Relaxed structures: amorphous SiO2/HfO2 with an oxide layer of 50% Pr and 50% V

Each slab has the added oxide between SiO2 below and HfO2 above. Learned potentials melted, quenched and relaxed it. DFT then relaxed only its middle, for up to 12 steps.

A slab (Hf24O112Pr4Si24V4), relaxed in r2SCAN:
168
Lattice="10.5 0 0 0 10.5 0 0 0 30" pbc="T T F"
O 8.244 7.063 5.246
O 8.393 4.509 5.256
O 7.973 9.884 5.33
O 0.347 5.81 5.467
O 7.394 2.097 5.598
O 5.726 4.216 5.731
O 3.001 4.612 5.76
Si 9.213 5.822 5.782
O 9.852 1.128 5.934
Si 7.237 3.66 6.035
Si 8.248 0.815 6.107
Si 8.273 8.459 6.087
O 0.649 3.451 6.178
Si 1.443 4.853 6.27
O 4.195 2.248 6.367
Si 4.308 3.884 6.454
O 9.821 8.393 6.524
Si 0.405 1.994 6.814
O 1.873 1.411 7.065
O 1.326 9.439 7.334
O 9.158 5.789 7.409
Si 3.43 1.327 7.455
O 7.431 8.527 7.503
O 7.485 3.846 7.647
O 3.8 10.243 7.559
O 7.784 0.582 7.66
O 1.698 5.361 7.801
Si 0.031 8.687 7.927
O 4.382 4.26 8.058
O 3.086 7.684 8.121
O 10.147 2.132 8.21
Si 2.68 9.255 8.182
Si 8.338 4.94 8.505
Si 7.905 9.722 8.541
Si 1.965 6.646 8.74
O 0.535 7.417 8.797
O 3.798 1.893 8.927
O 9.495 9.501 8.871
Si 4.276 3.341 9.421
O 7.445 5.885 9.424
O 9.43 4.295 9.499
Si 9.908 2.764 9.647
O 2.231 9.647 9.7
O 7.005 9.612 9.938
O 2.77 6.336 10.065
O 8.73 1.946 10.349
O 5.642 3.161 10.311
O 3.123 3.849 10.41
O 0.768 2.696 10.538
O 4.788 8.178 10.504
O 5.278 5.697 10.758
Si 6.855 5.972 10.898
Si 4.077 6.77 10.866
Si 6.206 8.758 11.105
Si 1.776 3.735 11.269
O 1.119 5.177 11.515
O 7.138 7.438 11.478
Pr 0.981 9.909 11.664
Si 6.072 3.244 11.876
O 7.341 4.681 11.891
Si 8.623 1.716 11.969
O 1.037 7.735 12.194
O 9.399 0.395 12.297
O 7.01 1.988 12.258
O 3.455 6.556 12.353
Si 1.75 6.364 12.464
O 5.738 9.35 12.56
O 9.271 3.077 12.688
O 2.173 3.231 12.749
O 2.796 0.543 12.869
O 5.047 3.744 12.941
Si 8.552 4.435 13.166
O 9.437 5.651 13.57
V 2.545 1.896 13.811
O 1.87 5.738 13.954
V 4.901 8.686 14.068
O 0.722 9.692 14.199
O 3.165 8.515 14.259
O 7.561 4.116 14.448
O 5.438 7.148 14.382
Pr 4.044 5.131 14.535
O 1.253 1.679 14.839
O 3.637 2.45 15.064
V 1.773 9.137 15.272
O 5.199 9.669 15.387
Pr 0.247 5.84 15.523
O 6.786 1.777 15.78
V 7.236 3.373 15.986
O 0.929 7.995 16.182
O 2.586 10.375 16.297
O 0.894 3.703 16.5
O 2.725 5.957 16.492
Hf 2.25 2.122 16.683
O 6.016 4.256 16.753
O 9.698 0.194 16.997
O 8.647 3.09 16.984
Hf 4.548 10.178 17.336
Hf 7.918 0.909 17.362
O 3.492 3.645 17.436
O 6.565 10.014 17.672
Si 2.893 5.107 17.812
O 9.892 5.703 17.783
O 3.564 1.187 18.203
Hf 10.313 3.737 18.24
O 1.081 1.967 18.451
O 4.379 8.715 18.544
O 6.475 2.131 18.575
Hf 10.445 10.131 18.765
Hf 5.461 4.016 18.886
O 1.553 5.016 18.851
O 9.331 8.457 18.903
O 3.929 5.573 19.002
O 1.457 8.712 19.01
Hf 0.237 7.045 19.092
O 6.771 5.577 19.156
O 8.665 0.681 19.3
Pr 6.809 8.383 19.616
O 8.922 3.561 19.702
Hf 2.518 1.599 20.042
O 3.825 3.262 20.094
Hf 3.404 8.449 20.324
Hf 7.248 1.617 20.359
O 0.638 0.464 20.513
Hf 8.073 5.139 20.595
O 9.834 6.288 20.627
O 3.258 10.385 20.612
O 6.378 3.503 20.706
Hf 2.659 4.844 20.731
O 5.097 7.348 20.724
O 1.995 6.957 20.885
O 6.378 10.388 20.888
O 1.443 3.269 21.012
O 7.513 7.51 21.783
O 9.794 8.748 22.017
O 9.139 4.501 22.225
O 4.075 5.115 22.3
Hf 0 0.145 22.374
O 6.706 1.734 22.409
O 9.413 1.838 22.437
O 6.603 5.181 22.418
O 4.143 8.585 22.424
O 4.093 1.736 22.459
O 1.321 5.208 22.642
Hf 0.651 7.204 22.625
Hf 5.583 3.462 22.795
Hf 5.689 6.995 22.825
Hf 0.251 3.406 22.902
O 1.393 1.549 22.967
Hf 5.49 0.175 23.138
O 1.415 9.153 23.172
Hf 8.264 8.417 23.497
O 6.288 8.944 23.627
Hf 8.175 5.109 23.82
O 9.568 6.841 23.833
Hf 2.869 5.211 23.945
O 9.003 10.316 23.936
Hf 8.043 1.795 23.973
Hf 2.968 1.931 24.106
Hf 3.109 8.558 24.082
O 4.216 3.532 24.335
O 6.937 3.548 24.303
O 4.294 6.823 24.344
O 7.138 6.783 24.323
O 1.839 6.967 24.386
O 3.67 0.013 24.53
O 1.738 3.541 24.507
O 9.412 3.465 24.455
O 6.427 0.852 24.713

A slab (Hf24O112Pr4Si24V4), relaxed in r2SCAN:
168
Lattice="10.5 0 0 0 10.5 0 0 0 30" pbc="T T F"
O 4.413 2.258 5.428
O 3.94 5.146 5.478
O 2.058 3.404 5.617
O 4.41 7.723 5.732
O 5.436 10.142 5.819
O 2.868 0.084 5.889
O 1.858 6.798 5.887
O 9.622 7.086 5.936
Si 3.628 3.621 5.962
O 0.536 1.276 6.125
O 7.02 7.79 6.094
Si 4.308 0.776 6.177
Si 3.434 6.524 6.214
O 0.703 9.109 6.306
Si 5.616 8.594 6.383
Si 0.883 2.815 6.546
O 10.113 3.799 6.458
O 7.891 5.193 6.567
Si 0.564 7.515 6.564
Si 1.424 10.497 6.625
Si 8.194 6.815 6.688
Si 8.693 3.921 7.231
O 8.135 2.381 7.279
O 3.928 3.719 7.551
O 4.317 1.161 7.768
O 3.536 6.479 7.824
O 5.439 8.671 8
O 1.507 2.741 8.062
O 1.609 0.13 8.247
O 0.491 7.145 8.16
O 6.822 0.281 8.296
O 8.406 7.182 8.268
Si 4.563 2.6 8.505
Si 7.302 1.797 8.563
O 6.127 2.892 8.603
O 8.848 4.271 8.792
Si 1.221 1.483 9.049
Si 9.74 7.282 9.207
Si 6.03 9.64 9.15
O 10.273 0.841 9.397
Si 3.778 6.513 9.38
O 5.371 6.416 9.794
O 3.058 7.865 9.838
O 4.474 10.101 9.771
O 7.945 1.77 10.034
O 9.895 8.724 10.002
O 4.135 2.603 10.052
O 3.104 5.272 10.158
O 9.728 6.087 10.326
Si 8.899 4.674 10.35
O 1.802 1.829 10.487
O 6.679 9.149 10.543
Si 0.085 10.121 10.523
Si 3.305 9.268 10.572
O 1.724 9.78 10.848
O 7.402 4.989 10.946
O 9.575 3.419 11.181
Si 6.073 5.891 11.165
Si 3.171 2.16 11.278
Si 8.843 1.869 11.389
O 9.804 0.524 11.671
Si 3.337 5.012 11.747
O 4.228 8.826 11.911
O 4.988 4.965 11.983
Si 5.915 8.733 11.968
O 2.77 3.518 12.118
O 6.362 7.169 12.112
O 3.723 1.071 12.273
O 2.439 5.958 12.63
O 7.915 2.01 12.664
O 6.233 9.58 13.278
O 9.292 5.456 13.602
Pr 0.976 4.678 13.733
O 9.656 9.2 13.653
O 1.888 8.626 13.872
Pr 6.605 3.279 13.984
Pr 3.648 10.126 14.062
O 1.366 0.565 14.432
V 0.541 9.444 14.517
O 4.46 3.552 14.7
Pr 7.727 9.74 15.076
V 8.84 5.768 15.208
O 8.025 7.213 15.201
O 1.92 3.112 15.408
O 2.652 5.535 15.378
O 7.202 1.583 15.509
Si 3.272 4.026 15.624
O 7.886 4.359 15.574
O 10.469 5.475 15.996
O 0.487 8.209 15.973
O 5.415 9.73 16.032
O 10.078 10.425 15.975
O 2.988 0.331 16.444
Hf 1.12 1.365 16.399
O 3.394 8.272 16.529
Hf 1.935 7.032 16.619
O 9.915 2.644 16.69
Hf 7.977 2.389 17.112
O 3.727 4.101 17.193
V 4.225 9.849 17.218
O 6.345 3.684 17.447
O 8.858 7.643 17.746
Hf 10.146 9.204 17.696
O 8.326 0.231 17.783
Hf 0.225 4.228 17.798
O 1.649 2.741 18.034
O 4.913 0.808 18.093
O 0.79 0.407 18.236
V 5.082 4.479 18.17
O 1.554 5.71 18.236
O 8.816 4.708 18.305
O 5.235 6.189 18.323
O 1.33 8.214 18.423
O 4.209 8.946 18.854
O 7.871 2.348 19.231
O 4.813 3.639 19.633
Hf 8.385 7.295 19.613
Hf 1.184 1.755 19.73
O 9.496 9.031 19.746
Hf 8.264 0.177 19.753
Hf 4.87 1.645 19.835
O 10.49 3.511 19.813
Hf 5.046 7.532 19.823
O 6.814 8.499 19.822
Hf 1.397 6.937 19.869
Hf 8.537 4.003 20.106
O 7.105 5.728 20.343
O 3.048 1.079 20.36
O 10.072 6.169 20.391
O 3.241 6.479 20.403
O 6.464 0.654 20.497
O 10.012 0.935 20.473
O 1.403 2.182 22.047
O 4.905 2.18 22.044
O 8.405 2.18 22.045
O 4.903 7.431 22.049
O 1.403 7.433 22.054
O 8.409 7.429 22.052
O 1.406 4.907 22.247
O 4.905 4.906 22.245
O 8.408 4.904 22.244
O 1.406 10.155 22.244
O 4.907 10.154 22.241
O 8.41 10.153 22.244
Hf 3.156 0.769 22.529
Hf 6.659 0.767 22.529
Hf 10.157 0.769 22.531
Hf 3.155 6.021 22.537
Hf 6.657 6.018 22.535
Hf 10.156 6.02 22.538
Hf 1.405 3.433 23.633
Hf 4.905 3.43 23.63
Hf 8.406 3.43 23.631
Hf 1.406 8.685 23.637
Hf 4.907 8.683 23.633
Hf 8.408 8.683 23.635
O 3.158 2.138 24
O 6.656 2.139 23.998
O 10.153 2.137 24.003
O 3.161 7.389 24.009
O 6.654 7.39 24.004
O 10.154 7.387 24.013
O 3.155 4.579 24.06
O 6.656 4.579 24.058
O 10.156 4.578 24.06
O 3.155 9.831 24.057
O 6.658 9.831 24.056
O 10.158 9.829 24.06

A slab (Hf24O112Pr4Si24V4), relaxed in r2SCAN:
168
Lattice="10.5 0 0 0 10.5 0 0 0 30" pbc="T T F"
O 0.461 9.756 5.302
O 0.655 1.933 5.408
O 9.621 7.134 5.497
O 3.019 0.403 5.735
O 9.746 4.379 5.801
Si 1.363 0.512 5.912
Si 9.87 8.713 5.996
O 8.379 9.39 5.986
Si 10.28 2.947 6.392
Si 9.252 5.818 6.445
O 5.738 10.232 6.415
Si 4.124 10.233 6.792
O 8.962 2.128 6.93
O 7.651 5.815 6.851
O 4.944 6.432 6.929
O 3.642 8.702 6.853
Si 7.14 9.61 7.043
O 2.16 6.698 7.392
O 0.056 8.493 7.449
O 1.25 0.537 7.528
Si 6.43 6.566 7.643
Si 3.674 7.267 7.564
O 0.745 3.134 7.708
O 6.796 8.162 7.706
O 10.139 5.967 7.801
Si 0.728 7.141 8.044
O 7.773 0.113 8.156
O 4.055 0.388 8.286
Si 8.644 1.46 8.382
Si 0.999 1.764 8.565
O 10.066 1.277 9.18
O 6.143 5.999 9.165
O 3.961 7.389 9.159
O 7.904 2.502 9.43
Si 3.717 1.232 9.618
O 0.794 7.405 9.616
O 2.148 1.708 9.677
O 4.541 2.605 9.674
Si 4.976 6.557 10.147
O 4.246 5.192 10.678
O 4.026 0.198 10.871
Si 7.529 2.606 11.045
Si 4.684 3.647 10.958
Si 1.08 7.848 11.107
O 6.272 3.615 11.237
O 5.594 7.557 11.193
O 2.533 8.519 11.161
O 7.245 1.118 11.533
O 0.015 8.88 11.761
Pr 6.548 9.51 11.838
Si 3.137 9.787 11.927
O 1.042 6.482 11.995
O 3.761 3.064 12.128
O 8.618 3.361 12.1
O 2.075 0.113 12.731
O 8.232 8.664 12.958
O 4.259 9.193 12.968
Si 9.748 8.978 13.198
O 7.194 5.244 13.372
Si 8.518 4.261 13.453
Si 0.554 6.29 13.5
Pr 2.385 2.139 13.562
O 9.94 5.129 13.602
O 9.969 10.36 14.031
O 5.779 7.43 14.117
O 10.44 7.71 14.104
O 4.511 5.152 14.153
Si 6.002 5.829 14.29
Si 4.942 8.776 14.373
O 1.866 6.1 14.465
O 5.991 10.033 14.505
O 8.463 3.458 14.864
Si 3.15 5.244 15.08
O 3.823 1.145 15.192
O 0.534 2.003 15.29
O 2.498 3.779 15.296
Si 10.258 0.536 15.489
V 5.398 0.85 15.632
O 3.899 8.627 15.609
O 6.603 5.633 15.816
O 6.241 2.315 15.853
O 8.098 8.118 16.15
O 8.893 0.918 16.317
O 0.654 9.977 16.309
O 3.72 6.029 16.386
Hf 8.086 2.698 16.634
V 1.031 3.312 16.644
Pr 0.104 7.568 16.621
V 7.353 6.866 16.858
O 5.489 0.071 17.084
O 8.905 5.951 17.107
V 3.931 7.676 17.14
O 1.399 4.954 17.171
O 5.699 7.532 17.225
O 9.864 3.438 17.452
O 2.215 7.835 17.498
O 1.856 2.356 17.622
Pr 2.002 10.293 18.293
O 7.25 3.873 18.511
O 10.302 8.798 18.625
O 4.094 8.969 18.583
O 7.41 1.215 18.785
O 7.253 6.419 18.845
O 3.9 3.973 18.892
O 3.946 6.465 18.915
O 7.31 9.142 18.906
O 0.081 0.988 18.957
O 3.946 1.104 18.962
Hf 2.236 5.248 19.028
Hf 8.994 5.16 19.021
O 0.299 6.17 19.02
Hf 5.615 10.377 19.146
Hf 5.576 5.052 19.264
Hf 8.982 10.272 19.267
O 1.77 3.664 20.157
Hf 3.751 2.453 20.338
O 9.19 3.57 20.27
O 1.984 8.871 20.309
Hf 0.336 2.269 20.442
Hf 7.353 2.486 20.356
Hf 0.278 7.74 20.376
Hf 3.745 7.871 20.421
Hf 7.268 7.8 20.453
O 5.664 3.644 20.639
O 5.503 8.927 20.684
O 5.67 1.139 20.83
O 8.946 6.335 20.781
O 2.14 6.372 20.824
O 9.055 8.908 20.795
O 8.968 1.095 20.911
O 2.083 1.231 20.892
O 5.617 6.344 20.859
O 0.311 2.276 22.524
O 3.808 2.277 22.521
O 7.31 2.278 22.521
O 0.314 7.528 22.517
O 3.812 7.527 22.519
O 7.314 7.529 22.518
O 0.308 5 22.718
O 3.812 5.001 22.716
O 7.309 5 22.716
O 0.311 10.249 22.717
O 3.81 10.25 22.714
O 7.313 10.252 22.715
Hf 2.06 0.864 23.005
Hf 5.562 0.865 23.003
Hf 9.062 0.865 23.006
Hf 2.06 6.114 23.001
Hf 5.561 6.116 23.002
Hf 9.058 6.114 23.004
Hf 0.309 3.528 24.107
Hf 3.81 3.528 24.106
Hf 7.308 3.528 24.106
Hf 0.311 8.776 24.105
Hf 3.81 8.778 24.103
Hf 7.312 8.779 24.103
O 2.061 2.232 24.478
O 5.56 2.232 24.476
O 9.062 2.233 24.478
O 2.06 4.674 24.529
O 5.56 4.674 24.53
O 9.057 4.674 24.532
O 2.06 7.482 24.472
O 5.563 7.484 24.474
O 9.061 7.483 24.474
O 2.061 9.923 24.531
O 5.56 9.924 24.528
O 9.06 9.925 24.533

A slab (Hf24O112Pr4Si24V4), relaxed in r2SCAN:
168
Lattice="10.5 0 0 0 10.5 0 0 0 30" pbc="T T F"
O 3.448 8.718 5.285
O 0.634 7.739 5.439
O 6.03 9.548 5.415
O 8.596 8.468 5.773
O 4.009 0.845 5.881
O 7.993 0.663 6.046
Si 2.166 7.961 6.011
Si 4.506 9.771 5.996
O 9.42 3.087 6.165
O 2.666 6.396 6.237
Si 7.485 9.611 6.187
O 3.148 3.468 6.348
O 9.349 5.873 6.256
Si 9.773 7.464 6.329
O 10.472 0.589 6.431
Si 9.185 1.55 6.724
Si 3.411 1.947 6.944
Si 2.521 4.906 6.945
Si 9.834 4.478 6.97
O 0.948 4.583 7.119
O 1.863 9.152 7.125
Si 1.078 0.036 7.486
O 2.069 1.305 7.602
O 4.611 9.432 7.594
O 7.209 9.273 7.75
O 10.144 7.732 7.906
O 4.399 2.02 8.241
O 8.902 1.745 8.324
O 3.348 5.159 8.302
O 9.188 4.302 8.458
Si 5.838 8.989 8.548
O 0.243 10.16 8.826
O 5.655 7.423 8.937
Si 10.423 8.614 9.23
Si 9.441 2.911 9.339
O 1.252 7.858 9.735
O 0.443 2.77 9.837
Si 4.238 2.171 9.861
Si 3.649 5.036 9.859
O 5.803 9.796 9.951
O 5.208 5.232 10.199
O 3.3 3.487 10.263
Si 5.997 6.634 10.305
O 3.378 0.93 10.515
O 9.354 8.623 10.45
O 8.47 2.709 10.624
O 7.552 6.328 10.569
O 5.596 2.411 10.695
O 2.927 6.19 10.703
Si 2.076 7.498 11.037
O 5.433 7.645 11.464
O 2.799 8.888 11.487
Si 5.86 9.215 11.479
O 9.348 0.408 11.69
O 9.676 5.381 11.841
Si 8.902 9.365 11.838
Si 3.345 10.403 11.794
Pr 1.383 2.603 11.883
Si 8.066 5.603 11.947
Si 8.756 1.907 12.031
Si 6.226 2.967 12.106
O 7.071 4.335 12.116
O 7.317 9.339 12.069
O 1.159 7.172 12.328
O 4.845 10.133 12.349
O 7.238 1.822 12.668
O 1.6 4.64 12.748
Si 0.451 5.716 12.848
O 2.327 0.523 12.858
O 9.875 2.58 12.915
O 4.973 3.222 13.149
O 7.761 6.523 13.221
O 9.504 8.73 13.197
Pr 1.253 9.176 13.957
O 10.406 6.157 14.284
V 4.501 4.189 14.589
O 4.668 5.88 14.613
Hf 8.803 7.269 14.703
O 3.132 3.61 15.211
O 7.001 8.049 15.442
O 2.744 8.786 15.54
O 0.639 0.403 15.699
O 10.248 8.479 15.737
O 5.769 4.081 15.919
O 8.082 5.799 16.046
Hf 6.066 6.406 16.131
O 4.651 1.428 16.21
Pr 6.077 9.879 16.605
O 2.348 6.078 16.809
V 10.245 9.866 16.763
O 7.117 1.764 16.899
V 5.709 2.558 16.911
O 4.894 7.769 16.945
O 8.629 10.154 16.889
Pr 2.329 1.33 17.179
Hf 2.921 7.995 17.245
O 10.448 4.71 17.341
Si 1.469 5.116 17.767
Hf 8.676 5.366 17.938
O 3.754 9.964 17.896
O 9.277 7.439 18.022
O 1.103 9.31 17.978
O 6.616 6.077 18.179
O 0.166 1.159 18.252
O 2.155 3.665 18.257
O 5.203 2.824 18.54
O 7.979 3.624 18.905
O 6.173 10.108 18.881
O 1.258 6.189 19.02
O 4.01 6.783 19.335
Hf 9.53 2.273 19.411
O 2.592 1.1 19.726
V 9.279 7.588 19.69
O 9.258 9.691 19.709
Hf 4.196 10.15 19.835
Hf 0.859 10.055 19.935
O 9.009 5.939 19.969
Hf 5.869 6.638 19.962
O 0.121 3.76 20.13
Hf 6.413 2.94 20.174
O 7.588 7.937 20.19
O 2.612 8.887 20.215
Hf 1.97 3.137 20.306
O 7.911 1.5 20.38
Hf 7.37 9.989 20.406
Hf 2.367 6.733 20.484
O 5.696 4.766 20.727
O 0.258 8.075 20.71
O 0.158 1.284 20.835
O 5.278 1.255 20.781
O 5.288 8.561 20.797
O 2.788 4.786 20.861
O 6.613 3.047 22.405
O 1.363 3.057 22.404
O 1.365 6.545 22.399
O 6.615 6.549 22.402
O 1.365 10.048 22.403
O 6.616 10.043 22.404
O 4.088 3.047 22.598
O 9.336 3.052 22.595
O 4.09 6.546 22.595
O 9.339 6.549 22.592
O 4.089 10.046 22.595
O 9.341 10.052 22.598
Hf 5.204 1.296 22.889
Hf 10.454 1.302 22.888
Hf 5.205 4.798 22.888
Hf 10.456 4.801 22.885
Hf 5.208 8.296 22.888
Hf 10.456 8.298 22.883
Hf 2.619 3.048 23.986
Hf 7.87 3.049 23.988
Hf 2.62 6.546 23.984
Hf 7.873 6.547 23.985
Hf 2.621 10.045 23.986
Hf 7.871 10.047 23.987
O 1.327 1.304 24.357
O 3.767 1.295 24.411
O 6.576 1.297 24.358
O 9.017 1.3 24.413
O 1.328 4.804 24.361
O 3.77 4.797 24.412
O 6.579 4.801 24.358
O 9.02 4.799 24.411
O 1.329 8.297 24.355
O 3.769 8.296 24.412
O 6.58 8.298 24.362
O 9.021 8.297 24.408

A slab (Hf24O112Pr4Si24V4), relaxed in r2SCAN:
168
Lattice="10.5 0 0 0 10.5 0 0 0 30" pbc="T T F"
O 0.962 0.732 5.445
O 6.463 9.793 5.391
O 8.982 10.395 5.452
O 8.366 7.775 5.629
O 3.79 0.089 5.673
O 9.45 2.54 5.693
O 7.145 3.904 5.772
O 9.337 5.275 6.002
Si 7.912 9.303 5.97
Si 9.97 1.032 6.052
O 4.889 5.607 6.075
O 4.597 8.189 6.12
Si 5.062 9.721 6.229
Si 2.286 0.317 6.309
O 4.737 3.018 6.315
Si 8.681 3.822 6.34
Si 5.747 4.28 6.507
Si 9.066 6.73 6.684
Si 4.341 6.861 6.98
O 0.046 7.358 7.014
O 1.889 9.407 7.021
O 2.49 1.681 7.182
O 2.732 6.909 7.326
Si 3.699 2.698 7.505
Si 1.471 7.931 7.578
O 7.829 9.237 7.604
O 9.979 0.842 7.668
O 5.452 10.163 7.768
O 8.011 6.479 7.944
O 8.748 3.639 7.96
O 3.157 4.156 8.045
O 6.177 4.528 8.058
O 5.326 6.929 8.29
O 4.516 2.015 8.724
O 0.675 4.201 8.684
Si 6.609 5.971 8.664
Si 6.807 9.943 8.659
O 7.063 0.997 9.074
Si 0.339 1.297 9.065
O 1.441 8.01 9.188
Si 2.076 3.743 9.257
Si 9.665 3.726 9.26
O 1.765 2.136 9.432
O 0.572 10.41 9.746
Si 5.8 1.786 9.777
O 9.798 2.231 9.861
O 6.542 9.063 9.981
O 6.672 5.759 10.259
O 6.404 3.122 10.444
O 8.848 4.491 10.416
Si 0.93 8.993 10.351
O 2.36 4.486 10.65
O 10.013 8.403 10.863
O 5.417 0.694 11.013
Si 7.289 4.409 10.981
Si 5.833 9.645 11.335
O 1.909 9.183 11.575
O 0.556 6.19 11.823
O 4.487 8.827 11.776
Si 1.977 5.415 11.908
O 3.249 6.417 12.035
Si 10.021 7.427 12.141
O 8.457 6.957 12.267
O 6.902 9.228 12.529
O 7.239 4.422 12.566
Si 4.27 7.477 12.643
O 5.757 6.911 12.921
Si 7.205 7.681 13.028
O 1.886 4.421 13.19
O 10.466 8.192 13.495
Pr 1.824 9.879 13.662
O 9.415 2.894 13.909
O 3.571 7.881 14.127
O 3.774 0.805 14.33
O 7.603 7.508 14.589
Pr 7.764 4.351 14.724
O 0.27 0.724 14.774
Si 1.869 4.589 14.796
V 10.214 2.247 15.199
O 3.411 4.194 15.233
O 1.449 6.075 15.188
O 5.775 2.95 15.418
V 4.886 1.213 15.473
O 1.059 3.389 15.5
O 5.964 10.497 15.631
Pr 9.863 7.592 15.715
O 5.874 5.541 15.801
V 2.885 7.566 15.775
O 1.518 8.592 15.835
V 4.857 4.287 16.153
Pr 6.287 8.188 16.387
O 9.049 2.338 16.488
O 8.818 5.665 16.492
O 3.846 8.806 16.605
O 3.614 6.24 16.715
O 8.382 9.068 16.727
O 4.098 1.517 16.961
O 4.687 4.087 17.89
O 10.016 0.444 18.414
O 7.465 3.946 18.415
O 10.014 3.967 18.435
O 7.312 7.36 18.411
O 9.911 7.507 18.356
O 2.318 0.489 18.535
O 7.478 0.568 18.482
O 2.268 3.997 18.546
Hf 8.81 5.652 18.52
O 2.099 7.445 18.501
Hf 8.876 2.223 18.585
Hf 3.294 9.147 18.643
Hf 3.349 2.294 18.69
O 4.646 7.514 18.726
Hf 8.762 9.304 18.652
Hf 3.434 5.804 18.778
O 4.884 9.829 19.575
O 5.032 2.225 19.775
Hf 0.842 0.458 20.003
Hf 6.299 0.568 20.041
Hf 0.809 3.995 20.011
Hf 6.241 3.95 19.959
Hf 6.168 7.346 20.013
Hf 0.737 7.476 20.011
O 4.961 5.518 20.111
O 10.242 2.207 20.186
O 10.178 5.725 20.174
O 10.195 9.23 20.253
O 7.478 5.721 20.409
O 2.239 9.177 20.449
O 7.4 9.174 20.399
O 2.266 2.217 20.464
O 7.554 2.299 20.468
O 2.218 5.75 20.467
O 1.093 0.473 22.13
O 6.346 0.479 22.116
O 1.094 3.963 22.137
O 6.346 3.975 22.116
O 1.096 7.461 22.13
O 6.348 7.473 22.113
O 3.617 0.475 22.314
O 8.871 0.475 22.326
O 3.619 3.973 22.319
O 8.872 3.973 22.329
O 3.62 7.471 22.31
O 8.874 7.476 22.321
Hf 2.499 2.223 22.616
Hf 7.756 2.225 22.608
Hf 2.501 5.721 22.615
Hf 7.757 5.725 22.604
Hf 2.503 9.221 22.607
Hf 7.758 9.225 22.605
Hf 5.087 0.476 23.699
Hf 10.339 0.471 23.717
Hf 5.091 3.976 23.701
Hf 10.337 3.97 23.721
Hf 5.09 7.475 23.696
Hf 10.339 7.47 23.715
O 1.13 2.216 24.094
O 3.938 2.225 24.135
O 6.377 2.229 24.073
O 9.187 2.222 24.145
O 1.129 5.72 24.089
O 3.939 5.728 24.135
O 6.378 5.729 24.068
O 9.186 5.725 24.141
O 1.13 9.216 24.078
O 3.939 9.225 24.129
O 6.378 9.226 24.066
O 9.188 9.223 24.142
